Relaxed crystal structures

Rb2KAuO2 (Pnnm), relaxed in r2SCAN:
{"group": "Pnnm", "cell": {"a": 6.039, "b": 11.144, "c": 4.274}, "sites": [["Rb", "4g", 0.3795, 0.2441, 0], ["K", "2a", 0, 0, 0], ["Au", "2c", 0, 0.5, 0], ["O", "4g", 0.2635, 0.6107, 0]]}

CsRbAu2O2 (Immm), relaxed in r2SCAN:
{"group": "Immm", "cell": {"a": 9.926, "b": 10.225, "c": 6.06}, "sites": [["Cs", "4f", 0.2019, 0.5, 0], ["Rb", "4h", 0.5, 0.1918, 0], ["Au", "8n", 0.1494, 0.1457, 0], ["O", "4e", 0.2891, 0, 0], ["O", "4g", 0, 0.2807, 0]]}

CsRbAu2O2 (Fmm2), relaxed in r2SCAN:
{"group": "Fmm2", "cell": {"a": 6.057, "b": 14.262, "c": 14.239}, "sites": [["Cs", "8c", 0, 0.1481, 0.354], ["Rb", "8c", 0, 0.1552, 0.6569], ["Au", "4a", 0, 0, 0.1481], ["Au", "4a", 0, 0, 0.8528], ["Au", "8c", 0, 0.1474, 0.0016], ["O", "8c", 0, 0.1427, 0.1437], ["O", "8c", 0, 0.142, 0.8587]]}
